Relaxed structures from a DFT study of these cases:
- bis(tert-butylimido)bis(dimethylamido)molybdenum adsorbed on a full inhibitor layer of acetic acid (bound by AcOH → C2H3O2* + ½ H2; 5.6 per nm²) on bare TiN(100)
- the reaction Mo(NtBu)2(NMe2)2 → Mo(NtBu)2(NMe2)* + NMe2* (Mo(NtBu)2(NMe2)2 = bis(tert-butylimido)bis(dimethylamido)molybdenum) at a full inhibitor layer of acetic acid (bound by AcOH → C2H3O2* + ½ H2; 5.6 per nm²) on bare TiN(100)
- the reaction [C2H3O2]* + Mo(NtBu)2(NMe2)2 → NMe2* + [C2H3O2]Mo(NtBu)2(NMe2)* (Mo(NtBu)2(NMe2)2 = bis(tert-butylimido)bis(dimethylamido)molybdenum) at a full inhibitor layer of acetic acid (bound by AcOH → C2H3O2* + ½ H2; 5.6 per nm²) on bare TiN(100)
- bis(tert-butylimido)bis(dimethylamido)molybdenum adsorbed on a full inhibitor layer of acetic acid (bound by AcOH → C2H3O2* + ½ H2; 5.6 per nm²), less one molecule per cell, on bare TiN(100)
- the reaction Mo(NtBu)2(NMe2)2 → Mo(NtBu)2(NMe2)* + NMe2* (Mo(NtBu)2(NMe2)2 = bis(tert-butylimido)bis(dimethylamido)molybdenum) at a full inhibitor layer of acetic acid (bound by AcOH → C2H3O2* + ½ H2; 5.6 per nm²), less one molecule per cell, on bare TiN(100)
- the reaction [C2H3O2]* + Mo(NtBu)2(NMe2)2 → NMe2* + [C2H3O2]Mo(NtBu)2(NMe2)* (Mo(NtBu)2(NMe2)2 = bis(tert-butylimido)bis(dimethylamido)molybdenum) at a full inhibitor layer of acetic acid (bound by AcOH → C2H3O2* + ½ H2; 5.6 per nm²), less one molecule per cell, on bare TiN(100)

They can include metastable forms and reference structures, such as a clean host or a free molecule. Learned potentials proposed many of the starting structures, and made any amorphous part.

A slab (C32H60MoN84O20Ti80), relaxed in r2SCAN+rVV10 with the first 80 atoms held:
277
Lattice="13.3585 0 0 0 13.3585 0 0 0 30" pbc="T T F"
N 0 0 6
N 6.679 0 6
Ti 4.676 0.668 6
Ti 11.355 0.668 6
N 2.672 1.336 6
N 9.351 1.336 6
Ti 0.668 2.004 6
Ti 7.347 2.004 6
N 5.343 2.672 6
N 12.023 2.672 6
Ti 3.34 3.34 6
Ti 10.019 3.34 6
N 1.336 4.008 6
N 8.015 4.008 6
Ti 6.011 4.676 6
Ti 12.691 4.676 6
N 4.008 5.343 6
N 10.687 5.343 6
Ti 2.004 6.011 6
Ti 8.683 6.011 6
N 0 6.679 6
N 6.679 6.679 6
Ti 4.676 7.347 6
Ti 11.355 7.347 6
N 2.672 8.015 6
N 9.351 8.015 6
Ti 0.668 8.683 6
Ti 7.347 8.683 6
N 5.343 9.351 6
N 12.023 9.351 6
Ti 3.34 10.019 6
Ti 10.019 10.019 6
N 1.336 10.687 6
N 8.015 10.687 6
Ti 6.011 11.355 6
Ti 12.691 11.355 6
N 4.008 12.023 6
N 10.687 12.023 6
Ti 2.004 12.691 6
Ti 8.683 12.691 6
Ti 0 0 8.112
Ti 6.679 0 8.112
N 4.676 0.668 8.112
N 11.355 0.668 8.112
Ti 2.672 1.336 8.112
Ti 9.351 1.336 8.112
N 0.668 2.004 8.112
N 7.347 2.004 8.112
Ti 5.343 2.672 8.112
Ti 12.023 2.672 8.112
N 3.34 3.34 8.112
N 10.019 3.34 8.112
Ti 1.336 4.008 8.112
Ti 8.015 4.008 8.112
N 6.011 4.676 8.112
N 12.691 4.676 8.112
Ti 4.008 5.343 8.112
Ti 10.687 5.343 8.112
N 2.004 6.011 8.112
N 8.683 6.011 8.112
Ti 0 6.679 8.112
Ti 6.679 6.679 8.112
N 4.676 7.347 8.112
N 11.355 7.347 8.112
Ti 2.672 8.015 8.112
Ti 9.351 8.015 8.112
N 0.668 8.683 8.112
N 7.347 8.683 8.112
Ti 5.343 9.351 8.112
Ti 12.023 9.351 8.112
N 3.34 10.019 8.112
N 10.019 10.019 8.112
Ti 1.336 10.687 8.112
Ti 8.015 10.687 8.112
N 6.011 11.355 8.112
N 12.691 11.355 8.112
Ti 4.008 12.023 8.112
Ti 10.687 12.023 8.112
N 2.004 12.691 8.112
N 8.683 12.691 8.112
Ti 4.678 0.672 10.222
Ti 11.354 0.664 10.227
Ti 0.66 2.009 10.227
Ti 7.358 1.994 10.221
N 5.348 2.672 10.249
Ti 3.339 3.346 10.223
Ti 10.025 3.341 10.228
Ti 6.012 4.676 10.208
Ti 12.691 4.676 10.249
Ti 1.998 6.012 10.229
Ti 8.685 6.006 10.224
N 6.675 6.679 10.25
Ti 11.363 7.342 10.229
Ti 4.665 7.358 10.221
Ti 0.668 8.688 10.23
Ti 7.345 8.677 10.224
Ti 3.34 10.025 10.233
Ti 10.012 10.008 10.221
Ti 6.011 11.354 10.217
Ti 12.691 11.354 10.218
Ti 2.011 12.7 10.221
Ti 8.681 12.684 10.232
N 0.002 0.001 10.253
N 2.671 1.344 10.254
N 9.355 1.331 10.258
N 12.021 2.672 10.265
N 1.333 4.008 10.262
N 8.017 4.003 10.251
N 4.006 5.349 10.251
N 10.69 5.343 10.264
N 0.002 6.679 10.266
N 2.667 8.02 10.258
N 9.352 8.006 10.256
N 5.342 9.353 10.256
N 12.021 9.35 10.256
N 1.339 10.692 10.256
N 8.014 10.683 10.254
N 4.009 12.026 10.254
N 10.683 12.017 10.252
N 6.681 13.356 10.255
N 6.011 4.675 12.237
N 6.012 11.354 12.248
N 12.69 11.355 12.248
N 11.366 0.631 12.291
N 4.67 0.704 12.283
N 0.647 1.993 12.296
N 7.364 1.973 12.288
N 3.373 3.358 12.289
N 10.007 3.359 12.296
N 2.017 5.993 12.294
N 8.652 5.992 12.294
N 4.659 7.377 12.288
N 11.378 7.36 12.299
N 7.354 8.646 12.287
N 0.655 8.72 12.3
N 9.989 9.994 12.284
N 2.033 12.716 12.286
Ti 9.353 1.32 12.373
Ti 2.679 1.355 12.361
Ti 5.357 2.681 12.351
Ti 12.01 2.67 12.386
Ti 1.331 3.999 12.377
Ti 8.014 4.005 12.353
N 12.691 4.674 12.389
Ti 4.01 5.349 12.353
Ti 10.692 5.348 12.385
Ti 0.013 6.683 12.388
Ti 6.665 6.671 12.355
Ti 2.667 8.036 12.372
Ti 9.344 7.99 12.366
Ti 5.34 9.358 12.369
Ti 12.021 9.36 12.365
N 3.342 10.032 12.363
Ti 1.34 10.705 12.367
Ti 8.011 10.67 12.363
Ti 4.012 12.038 12.362
Ti 10.68 12.008 12.357
N 8.679 12.678 12.358
Ti 0.002 13.352 12.36
Ti 6.683 13.35 12.367
O 9.69 1.429 14.381
O 2.603 1.695 14.386
O 11.714 2.406 14.4
O 5.701 2.8 14.388
O 1.596 3.707 14.394
O 7.714 3.804 14.367
O 4.316 5.527 14.373
O 10.472 5.655 14.392
O 6.327 6.533 14.383
O 0.336 6.889 14.403
O 9.447 7.656 14.401
O 2.352 7.887 14.384
O 5.699 9.482 14.388
O 11.803 9.665 14.38
O 7.728 10.449 14.381
O 1.214 11.055 14.388
O 10.788 11.671 14.379
O 4.299 12.253 14.378
O 0.197 13.06 14.377
O 6.328 13.222 14.389
C 2.233 2.769 14.947
C 6.767 3.196 14.943
C 11.196 10.62 14.948
C 10.76 1.79 14.954
C 5.286 6.096 14.952
C 9.894 6.618 14.971
C 1.334 7.419 14.971
C 6.752 9.889 14.957
C 0.789 12.101 14.954
C 5.281 12.799 14.957
C 10.898 1.419 16.401
H 7.524 1.949 16.442
C 2.631 2.946 16.384
H 3.723 2.934 16.418
C 6.96 2.886 16.398
C 5.169 6.299 16.434
C 6.868 9.66 16.437
C 10.937 10.471 16.418
C 1.041 12.246 16.428
C 5.174 12.979 16.445
H 10.726 0.344 16.485
C 9.73 6.498 16.459
C 1.326 7.478 16.471
H 1.966 12.821 16.53
H 4.621 0.548 16.616
H 4.642 7.247 16.584
H 7.283 8.657 16.568
H 10.356 9.558 16.562
H 9.308 5.516 16.685
H 11.881 1.681 16.778
H 2.26 3.89 16.774
H 1.717 6.529 16.848
H 0.308 7.595 16.838
H 1.966 8.285 16.822
H 10.389 11.324 16.811
H 6.01 2.744 16.911
H 7.551 3.661 16.879
H 4.577 5.505 16.888
H 6.15 6.371 16.898
H 10.709 6.541 16.942
H 9.093 7.285 16.854
H 5.888 9.685 16.91
H 11.882 10.348 16.948
H 7.546 10.38 16.889
H 1.185 11.275 16.897
H 4.607 12.161 16.886
H 0.236 12.805 16.903
H 6.158 13.068 16.9
H 10.126 1.925 16.986
H 2.263 2.112 16.985
H 13.26 3.702 17.027
H 11.588 4.142 17.387
H 12.843 5.383 17.365
C 12.629 4.349 17.639
H 11.784 8.359 18.194
H 7.685 5.527 18.56
H 9.275 3.538 18.734
H 9.389 8.76 18.75
H 13.272 1.999 18.973
H 1.664 3.822 18.982
C 12.874 4.125 19.136
H 6.335 4.519 19.12
H 1.184 5.512 19.227
H 11.568 2.399 19.255
H 7.927 2.514 19.279
C 11.944 8.278 19.279
C 7.157 5.162 19.443
H 12.826 7.661 19.447
C 12.593 2.666 19.511
C 0.964 4.478 19.502
C 8.715 3.196 19.608
H 12.155 9.289 19.656
C 9.616 8.551 19.807
N 12.005 4.991 19.886
N 10.785 7.708 19.933
H 6.74 6.022 19.971
H 9.402 2.654 20.259
H 8.749 8.071 20.257
H 9.772 9.52 20.302
C 8.125 4.395 20.352
H 12.733 2.518 20.583
H 1.117 4.365 20.577
N 9.172 5.3 20.747
Mo 10.817 5.926 20.769
H 6.574 3.251 21.352
C 7.394 3.923 21.614
H 0.038 6.227 22.134
H 6.986 4.777 22.157
H 8.083 3.392 22.273
N 11.375 6.009 22.655
C 12.772 6.11 23.02
H 9.475 5.78 23.5
H 13.11 5.213 23.561
H 12.946 6.976 23.675
C 10.513 5.886 23.81
H 10.788 5.01 24.416
H 10.594 6.77 24.458

A slab (C32H60MoN84O20Ti80), relaxed in r2SCAN+rVV10 with the first 80 atoms held:
277
Lattice="13.3585 0 0 0 13.3585 0 0 0 30" pbc="T T F"
N 0 0 6
N 6.679 0 6
Ti 4.676 0.668 6
Ti 11.355 0.668 6
N 2.672 1.336 6
N 9.351 1.336 6
Ti 0.668 2.004 6
Ti 7.347 2.004 6
N 5.343 2.672 6
N 12.023 2.672 6
Ti 3.34 3.34 6
Ti 10.019 3.34 6
N 1.336 4.008 6
N 8.015 4.008 6
Ti 6.011 4.676 6
Ti 12.691 4.676 6
N 4.008 5.343 6
N 10.687 5.343 6
Ti 2.004 6.011 6
Ti 8.683 6.011 6
N 0 6.679 6
N 6.679 6.679 6
Ti 4.676 7.347 6
Ti 11.355 7.347 6
N 2.672 8.015 6
N 9.351 8.015 6
Ti 0.668 8.683 6
Ti 7.347 8.683 6
N 5.343 9.351 6
N 12.023 9.351 6
Ti 3.34 10.019 6
Ti 10.019 10.019 6
N 1.336 10.687 6
N 8.015 10.687 6
Ti 6.011 11.355 6
Ti 12.691 11.355 6
N 4.008 12.023 6
N 10.687 12.023 6
Ti 2.004 12.691 6
Ti 8.683 12.691 6
Ti 0 0 8.112
Ti 6.679 0 8.112
N 4.676 0.668 8.112
N 11.355 0.668 8.112
Ti 2.672 1.336 8.112
Ti 9.351 1.336 8.112
N 0.668 2.004 8.112
N 7.347 2.004 8.112
Ti 5.343 2.672 8.112
Ti 12.023 2.672 8.112
N 3.34 3.34 8.112
N 10.019 3.34 8.112
Ti 1.336 4.008 8.112
Ti 8.015 4.008 8.112
N 6.011 4.676 8.112
N 12.691 4.676 8.112
Ti 4.008 5.343 8.112
Ti 10.687 5.343 8.112
N 2.004 6.011 8.112
N 8.683 6.011 8.112
Ti 0 6.679 8.112
Ti 6.679 6.679 8.112
N 4.676 7.347 8.112
N 11.355 7.347 8.112
Ti 2.672 8.015 8.112
Ti 9.351 8.015 8.112
N 0.668 8.683 8.112
N 7.347 8.683 8.112
Ti 5.343 9.351 8.112
Ti 12.023 9.351 8.112
N 3.34 10.019 8.112
N 10.019 10.019 8.112
Ti 1.336 10.687 8.112
Ti 8.015 10.687 8.112
N 6.011 11.355 8.112
N 12.691 11.355 8.112
Ti 4.008 12.023 8.112
Ti 10.687 12.023 8.112
N 2.004 12.691 8.112
N 8.683 12.691 8.112
Ti 4.678 0.673 10.222
Ti 11.354 0.664 10.228
Ti 0.659 2.009 10.227
Ti 7.358 1.994 10.221
N 5.348 2.672 10.249
Ti 3.339 3.346 10.223
Ti 10.025 3.341 10.229
Ti 6.012 4.676 10.208
Ti 12.691 4.676 10.249
Ti 1.998 6.011 10.23
Ti 8.685 6.006 10.224
N 6.675 6.679 10.25
Ti 11.364 7.343 10.228
Ti 4.665 7.357 10.222
Ti 0.668 8.688 10.23
Ti 7.345 8.677 10.224
Ti 3.34 10.025 10.233
Ti 10.012 10.008 10.221
Ti 6.011 11.354 10.217
Ti 12.691 11.355 10.218
Ti 2.01 12.7 10.22
Ti 8.681 12.684 10.232
N 0.002 0.001 10.254
N 2.671 1.344 10.254
N 9.355 1.331 10.258
N 12.02 2.672 10.265
N 1.333 4.008 10.262
N 8.017 4.003 10.251
N 4.006 5.349 10.251
N 10.69 5.344 10.264
N 0.003 6.679 10.265
N 2.667 8.02 10.259
N 9.352 8.007 10.255
N 5.342 9.353 10.256
N 12.021 9.351 10.256
N 1.339 10.692 10.256
N 8.013 10.683 10.254
N 4.009 12.026 10.253
N 10.683 12.017 10.253
N 6.68 13.356 10.255
N 6.011 4.675 12.236
N 6.011 11.355 12.247
N 12.69 11.356 12.248
N 11.366 0.632 12.291
N 4.669 0.703 12.283
N 0.647 1.993 12.296
N 7.364 1.974 12.287
N 3.372 3.358 12.289
N 10.007 3.359 12.295
N 2.017 5.993 12.293
N 8.652 5.993 12.293
N 4.659 7.376 12.288
N 11.378 7.36 12.298
N 7.354 8.647 12.285
N 0.656 8.72 12.299
N 9.989 9.994 12.284
N 2.032 12.716 12.285
Ti 9.353 1.32 12.372
Ti 2.679 1.355 12.361
Ti 5.357 2.681 12.35
Ti 12.01 2.671 12.386
Ti 1.331 3.999 12.377
Ti 8.014 4.005 12.352
N 12.691 4.674 12.389
Ti 4.01 5.349 12.353
Ti 10.693 5.349 12.385
Ti 0.012 6.682 12.388
Ti 6.664 6.671 12.353
Ti 2.667 8.035 12.373
Ti 9.345 7.992 12.365
Ti 5.34 9.358 12.369
Ti 12.021 9.36 12.365
N 3.342 10.031 12.363
Ti 1.34 10.705 12.367
Ti 8.01 10.671 12.363
Ti 4.012 12.038 12.362
Ti 10.68 12.007 12.357
N 8.679 12.678 12.358
Ti 0.001 13.353 12.361
Ti 6.682 13.35 12.366
O 9.688 1.432 14.38
O 2.602 1.694 14.386
O 11.712 2.409 14.4
O 5.703 2.796 14.387
O 1.595 3.706 14.395
O 7.714 3.802 14.368
O 4.317 5.525 14.371
O 10.458 5.653 14.394
O 6.329 6.528 14.385
O 0.336 6.886 14.4
O 9.437 7.657 14.395
O 2.35 7.886 14.386
O 5.7 9.478 14.388
O 11.811 9.667 14.378
O 7.729 10.446 14.38
O 1.217 11.057 14.388
O 10.795 11.673 14.38
O 4.299 12.25 14.376
O 0.199 13.061 14.378
O 6.327 13.219 14.39
C 2.228 2.765 14.949
C 6.773 3.182 14.941
C 11.218 10.628 14.95
C 10.756 1.797 14.955
C 5.288 6.088 14.953
C 9.847 6.601 14.963
C 1.332 7.417 14.97
C 6.756 9.879 14.956
C 0.794 12.104 14.954
C 5.283 12.79 14.958
C 10.886 1.438 16.405
H 7.485 1.869 16.401
C 6.976 2.838 16.387
C 2.616 2.936 16.389
H 3.707 2.902 16.437
C 5.171 6.275 16.438
C 9.528 6.424 16.418
C 6.883 9.63 16.431
C 10.988 10.49 16.425
C 1.05 12.251 16.427
C 5.181 12.954 16.447
H 10.701 0.367 16.499
H 8.659 5.761 16.459
C 1.314 7.476 16.47
H 7.325 8.636 16.544
H 1.968 12.839 16.525
H 4.644 0.53 16.632
H 4.618 7.205 16.599
H 10.28 9.67 16.568
H 11.87 1.694 16.784
H 2.258 3.887 16.774
H 0.299 7.653 16.823
H 1.996 8.243 16.831
H 6.029 2.739 16.914
H 7.62 3.568 16.873
H 4.602 5.461 16.885
H 10.348 5.939 16.946
H 6.151 6.369 16.902
H 1.637 6.503 16.851
H 9.272 7.371 16.887
H 5.906 9.625 16.911
H 11.918 10.212 16.922
H 7.548 10.36 16.891
H 1.208 11.281 16.895
H 10.578 11.402 16.853
H 4.603 12.139 16.88
H 0.24 12.799 16.906
H 6.167 13.023 16.902
H 10.117 1.958 16.982
H 2.224 2.11 16.986
H 13.268 3.754 17.053
H 11.578 4.089 17.431
H 12.756 5.406 17.41
C 12.606 4.359 17.677
H 11.541 8.175 18.085
H 7.637 5.42 18.61
H 9.266 3.454 18.752
H 9.172 8.605 18.784
H 13.319 2.02 18.975
H 1.67 3.894 18.987
H 6.309 4.372 19.149
C 12.874 4.134 19.17
C 11.757 8.189 19.163
H 7.932 2.4 19.274
H 11.612 2.375 19.301
H 1.144 5.568 19.252
H 12.674 7.627 19.334
H 11.935 9.235 19.45
C 12.637 2.665 19.537
C 0.957 4.526 19.521
C 7.115 5.028 19.485
C 8.709 3.088 19.618
C 9.466 8.439 19.833
N 11.99 4.973 19.934
N 10.659 7.626 19.919
H 6.679 5.869 20.028
H 9.403 2.544 20.261
H 8.636 7.958 20.349
H 9.628 9.428 20.282
C 8.1 4.266 20.381
H 12.806 2.508 20.604
H 1.128 4.409 20.593
N 9.135 5.184 20.782
Mo 10.757 5.867 20.8
H 6.575 3.08 21.372
C 7.383 3.764 21.64
H 6.959 4.603 22.194
H 13.317 6.267 22.183
H 8.084 3.239 22.29
N 11.294 6.022 22.687
C 12.679 6.207 23.065
H 9.393 5.767 23.521
H 12.809 7.132 23.643
H 13.035 5.374 23.69
C 10.424 5.912 23.837
H 10.718 5.066 24.476
H 10.473 6.818 24.457

A slab (C32H60MoN84O20Ti80), relaxed in r2SCAN+rVV10 with the first 80 atoms held:
277
Lattice="13.3585 0 0 0 13.3585 0 0 0 30" pbc="T T F"
N 0 0 6
N 6.679 0 6
Ti 4.676 0.668 6
Ti 11.355 0.668 6
N 2.672 1.336 6
N 9.351 1.336 6
Ti 0.668 2.004 6
Ti 7.347 2.004 6
N 5.343 2.672 6
N 12.023 2.672 6
Ti 3.34 3.34 6
Ti 10.019 3.34 6
N 1.336 4.008 6
N 8.015 4.008 6
Ti 6.011 4.676 6
Ti 12.691 4.676 6
N 4.008 5.343 6
N 10.687 5.343 6
Ti 2.004 6.011 6
Ti 8.683 6.011 6
N 0 6.679 6
N 6.679 6.679 6
Ti 4.676 7.347 6
Ti 11.355 7.347 6
N 2.672 8.015 6
N 9.351 8.015 6
Ti 0.668 8.683 6
Ti 7.347 8.683 6
N 5.343 9.351 6
N 12.023 9.351 6
Ti 3.34 10.019 6
Ti 10.019 10.019 6
N 1.336 10.687 6
N 8.015 10.687 6
Ti 6.011 11.355 6
Ti 12.691 11.355 6
N 4.008 12.023 6
N 10.687 12.023 6
Ti 2.004 12.691 6
Ti 8.683 12.691 6
Ti 0 0 8.112
Ti 6.679 0 8.112
N 4.676 0.668 8.112
N 11.355 0.668 8.112
Ti 2.672 1.336 8.112
Ti 9.351 1.336 8.112
N 0.668 2.004 8.112
N 7.347 2.004 8.112
Ti 5.343 2.672 8.112
Ti 12.023 2.672 8.112
N 3.34 3.34 8.112
N 10.019 3.34 8.112
Ti 1.336 4.008 8.112
Ti 8.015 4.008 8.112
N 6.011 4.676 8.112
N 12.691 4.676 8.112
Ti 4.008 5.343 8.112
Ti 10.687 5.343 8.112
N 2.004 6.011 8.112
N 8.683 6.011 8.112
Ti 0 6.679 8.112
Ti 6.679 6.679 8.112
N 4.676 7.347 8.112
N 11.355 7.347 8.112
Ti 2.672 8.015 8.112
Ti 9.351 8.015 8.112
N 0.668 8.683 8.112
N 7.347 8.683 8.112
Ti 5.343 9.351 8.112
Ti 12.023 9.351 8.112
N 3.34 10.019 8.112
N 10.019 10.019 8.112
Ti 1.336 10.687 8.112
Ti 8.015 10.687 8.112
N 6.011 11.355 8.112
N 12.691 11.355 8.112
Ti 4.008 12.023 8.112
Ti 10.687 12.023 8.112
N 2.004 12.691 8.112
N 8.683 12.691 8.112
N 6.675 -0.001 10.246
Ti 4.674 0.676 10.221
Ti 11.347 0.652 10.24
N 2.666 1.329 10.228
Ti 0.659 1.992 10.234
Ti 7.356 2.002 10.216
N 5.348 2.68 10.241
Ti 10.023 3.337 10.222
Ti 3.34 3.353 10.233
N 8.018 4.006 10.242
Ti 6.012 4.686 10.202
Ti 12.689 4.656 10.232
N 4.006 5.361 10.25
Ti 1.994 6.021 10.231
Ti 8.686 6.005 10.217
N 6.676 6.682 10.247
Ti 11.371 7.343 10.231
Ti 4.665 7.374 10.232
Ti 7.367 8.669 10.211
Ti 10.016 10.02 10.219
N 1.34 10.697 10.188
N 8.013 10.683 10.247
Ti 6.004 11.339 10.223
Ti 8.669 12.692 10.221
N 9.353 1.331 10.257
N 12.019 2.661 10.261
N 1.334 4.008 10.257
N 10.691 5.342 10.254
N -0.001 6.673 10.255
N 2.666 8.028 10.277
N 9.363 8.007 10.252
Ti 0.687 8.731 10.277
N 5.348 9.35 10.254
N 12.028 9.353 10.267
Ti 3.288 10.044 10.284
Ti 12.744 11.343 10.288
N 4.007 12.025 10.251
N 10.68 12.018 10.252
N -0.001 13.349 10.271
Ti 2 12.653 10.406
N 6.016 4.689 12.232
Ti 6.692 0.006 12.319
N 11.351 0.629 12.313
N 4.684 0.734 12.263
Ti 2.714 1.47 12.266
N 0.648 2.007 12.297
N 7.36 1.987 12.29
Ti 5.381 2.692 12.342
N 3.381 3.392 12.326
N 10.002 3.359 12.279
Ti 1.329 3.995 12.35
Ti 8.01 4.001 12.335
Ti 4.001 5.349 12.349
N 2.013 5.994 12.279
N 8.661 5.994 12.285
Ti 6.687 6.666 12.343
N 11.382 7.348 12.289
N 4.663 7.392 12.283
N 0.611 8.593 12.264
N 7.374 8.645 12.282
N 3.477 9.987 12.314
N 9.984 9.994 12.256
Ti 7.995 10.67 12.35
N 6.021 11.353 12.258
N 12.577 11.389 12.273
Ti 4.028 11.992 12.323
Ti 9.352 1.326 12.367
Ti 12.022 2.669 12.365
N 12.686 4.656 12.359
Ti 10.677 5.338 12.36
Ti 13.354 6.647 12.375
Ti 9.36 7.997 12.351
Ti 2.627 8.115 12.378
Ti 5.371 9.337 12.38
Ti 12.095 9.383 12.356
Ti 10.636 11.998 12.363
N 8.662 12.688 12.355
Ti 13.321 13.306 12.356
N 2.054 12.77 12.455
O 2.595 1.57 14.44
O 9.621 1.625 14.403
O 11.643 2.611 14.4
O 5.683 2.858 14.406
O 1.631 3.603 14.44
O 7.687 3.882 14.374
O 4.32 5.569 14.396
O 10.501 5.655 14.39
O 6.333 6.575 14.375
O 0.342 6.746 14.394
O 9.467 7.654 14.393
O 2.338 7.786 14.407
O 5.69 9.514 14.414
O 11.661 9.567 14.38
O 7.726 10.47 14.392
H 0.234 10.912 14.397
O 10.667 11.582 14.378
O 4.263 12.519 14.411
Ti 2.216 12.855 14.382
O 6.371 13.264 14.409
O 0.21 0.002 14.557
C 10.532 2.324 14.932
C 5.271 6.196 14.945
C 10.98 10.482 14.92
C 2.222 2.681 15.018
C 6.689 3.385 14.963
C 10.008 6.665 14.965
C 1.387 7.164 14.965
C 6.729 9.965 14.977
C 5.285 13.079 14.976
H 0.872 9.501 15.206
C 0.777 10.585 15.281
N 2.063 11.228 15.359
H 11.178 0.018 15.587
C 13.3 0.169 15.795
H 9.588 3.744 16.12
H 3.058 9.54 16.085
H 9.653 9.501 16.191
H 0.161 10.806 16.175
H 5.092 1.281 16.343
C 10.25 2.893 16.293
C 10.463 10.224 16.304
C 2.937 10.607 16.318
H 3.927 11.059 16.293
C 11.938 0.086 16.357
C 5.12 0.19 16.385
H 3.432 3.602 16.439
C 5.113 6.566 16.394
C 1.511 6.863 16.433
H 4.621 7.542 16.409
C 2.605 2.885 16.45
C 6.716 3.414 16.47
H 2.034 5.906 16.513
C 10.117 6.714 16.465
C 6.794 9.87 16.479
O 0.947 0.303 16.599
H 11 7.311 16.706
H 7.313 8.94 16.726
H 7.212 2.504 16.816
H 11.165 3.24 16.77
H 7.29 4.269 16.823
H 10.066 11.132 16.753
H 2.918 1.97 16.944
H 9.72 2.17 16.913
H 5.708 3.435 16.882
H 10.252 5.719 16.88
H 4.48 5.855 16.921
H 6.083 6.661 16.879
H 0.526 6.755 16.883
H 9.247 7.205 16.901
H 2.098 7.623 16.947
H 5.796 9.826 16.912
H 11.235 9.774 16.928
H 7.369 10.699 16.89
H 4.208 13.182 16.853
H 11.774 0.935 17.021
H 1.772 3.344 16.982
H 11.889 12.539 16.975
H 5.995 13.26 16.968
H 2.539 10.696 17.344
H 13.229 9.523 18.083
Mo 1.025 13.35 18.638
H 5.144 1.163 18.83
H 4.752 11.974 18.833
H 1.366 9.44 19.016
C 0.278 9.476 19.094
H 11.211 10.825 19.061
N 2.654 0.265 19.234
H 13.3 3.612 19.233
N 0.269 11.894 19.243
N 13.283 1.508 19.294
H 11.294 2.188 19.345
H 11.489 0.427 19.427
H 1.537 2.847 19.376
H 13.29 8.555 19.57
C 11.916 1.375 19.749
C 0.496 2.778 19.688
C 4.8 1.184 19.863
C 13.201 10.692 19.917
C 4.402 12.053 19.863
C 11.673 10.729 20.044
H 3.659 11.27 20.029
C 3.778 0.07 20.12
H 4.349 2.16 20.055
H 5.664 1.067 20.521
H 11.308 9.811 20.51
H 5.248 11.885 20.533
H 11.365 11.576 20.659
H 11.852 1.429 20.847
H 0.452 2.913 20.78
H 1.566 10.593 21.225
C 0.479 10.632 21.308
C 3.279 0.158 21.567
H 2.81 1.127 21.745
H 0.139 9.743 21.844
H 2.541 12.737 21.758
H 0.207 11.517 21.887
H 4.111 0.038 22.265
